Relaxed structures: PbBi2Te4 on ZrNCl

In the stack, the two sheets are strained by up to about 3% to share a cell.

The stack (Bi18Cl26N26Pb9Te36Zr26), relaxed in r2SCAN+rVV10:
141
Lattice="13.1445 0 0 6.5723 11.3835 0 0 0 35.1486" pbc="T T F"
Cl 2.023 0.584 7.032
Cl 11.628 1.46 7.031
Cl 8.088 2.337 7.032
Cl 4.552 3.21 7.032
Cl 14.157 4.088 7.032
Cl 10.616 4.961 7.033
Cl 7.076 5.837 7.032
Cl 16.685 6.713 7.033
Cl 13.144 7.589 7.033
Cl 9.607 8.464 7.033
Cl 6.067 9.339 7.031
Cl 15.671 10.215 7.032
Cl 12.132 11.093 7.033
Zr 0.001 -0.001 8.814
Zr 9.603 0.875 8.818
Zr 6.066 1.752 8.822
Zr 2.529 2.629 8.82
Zr 12.132 3.504 8.819
Zr 8.593 4.379 8.821
Zr 5.057 5.254 8.822
Zr 14.661 6.131 8.822
Zr 11.124 7.005 8.823
Zr 7.586 7.879 8.82
Zr 17.189 8.754 8.82
Zr 13.648 9.631 8.822
Zr 10.113 10.509 8.821
N 7.581 0.292 9.265
N 4.045 1.168 9.265
N 13.651 2.044 9.26
N 10.11 2.92 9.262
N 6.572 3.795 9.266
N 3.034 4.671 9.266
N 12.64 5.547 9.265
N 9.101 6.421 9.266
N 5.562 7.296 9.265
N 15.165 8.173 9.266
N 11.628 9.047 9.266
N 8.091 9.922 9.262
N 17.693 10.799 9.26
N 9.603 0.877 10.966
N 6.066 1.752 10.973
N 2.53 2.627 10.969
N 12.134 3.505 10.967
N 8.594 4.38 10.972
N 5.056 5.254 10.974
N 14.662 6.13 10.974
N 11.123 7.005 10.974
N 7.583 7.879 10.971
N 17.187 8.755 10.968
N 13.648 9.632 10.974
N 10.113 10.507 10.971
N 6.573 11.382 10.961
Zr 7.582 0.293 11.415
Zr 4.043 1.167 11.415
Zr 13.651 2.042 11.406
Zr 10.112 2.919 11.41
Zr 6.572 3.795 11.416
Zr 3.035 4.67 11.417
Zr 12.64 5.546 11.417
Zr 9.1 6.42 11.417
Zr 5.561 7.298 11.414
Zr 15.166 8.173 11.417
Zr 11.628 9.048 11.419
Zr 8.088 9.923 11.409
Zr 17.694 10.801 11.406
Cl 2.015 0.571 13.191
Cl 11.636 1.46 13.178
Cl 8.1 2.342 13.204
Cl 4.55 3.204 13.212
Cl 14.161 4.076 13.198
Cl 10.628 4.959 13.206
Cl 7.074 5.841 13.211
Cl 16.68 6.72 13.21
Cl 13.146 7.59 13.216
Cl 9.598 8.461 13.206
Cl 6.055 9.348 13.189
Cl 15.673 10.229 13.195
Cl 12.13 11.091 13.213
Te 2.506 1.445 16.785
Te 6.877 1.431 16.773
Te 11.257 1.434 16.797
Te 4.694 5.229 16.769
Te 9.068 5.229 16.772
Te 13.449 5.237 16.776
Te 6.893 9.021 16.787
Te 11.267 9.025 16.769
Te 15.645 9.014 16.779
Bi 0.313 0.17 18.486
Bi 4.695 0.168 18.476
Bi 9.068 0.167 18.482
Bi 2.502 3.968 18.476
Bi 6.881 3.965 18.472
Bi 11.26 3.97 18.481
Bi 4.691 7.754 18.478
Bi 9.076 7.759 18.477
Bi 13.453 7.758 18.476
Te 4.69 2.7 20.521
Te 9.073 2.699 20.521
Te 13.455 2.701 20.521
Te 6.884 6.493 20.521
Te 11.265 6.494 20.526
Te 15.646 6.497 20.523
Te 9.073 10.287 20.523
Te 13.452 10.288 20.525
Te 17.836 10.288 20.521
Pb 2.501 1.435 22.482
Pb 6.882 1.435 22.482
Pb 11.264 1.436 22.482
Pb 4.692 5.229 22.482
Pb 9.073 5.229 22.482
Pb 13.454 5.23 22.483
Pb 6.883 9.023 22.482
Pb 11.264 9.024 22.483
Pb 15.644 9.023 22.482
Te 0.31 0.169 24.441
Te 4.691 0.17 24.442
Te 9.073 0.17 24.441
Te 2.501 3.964 24.441
Te 6.883 3.964 24.442
Te 11.264 3.965 24.441
Te 4.691 7.759 24.441
Te 9.073 7.759 24.442
Te 13.455 7.759 24.442
Bi 4.692 2.7 26.485
Bi 9.072 2.699 26.487
Bi 13.455 2.699 26.486
Bi 6.882 6.494 26.486
Bi 11.264 6.494 26.488
Bi 15.646 6.494 26.486
Bi 9.072 10.289 26.486
Bi 13.455 10.289 26.487
Bi 17.836 10.288 26.486
Te 2.502 1.435 28.185
Te 6.882 1.435 28.185
Te 11.264 1.435 28.185
Te 4.692 5.229 28.185
Te 9.072 5.229 28.185
Te 13.455 5.229 28.185
Te 6.882 9.024 28.185
Te 11.264 9.025 28.185
Te 15.645 9.024 28.185
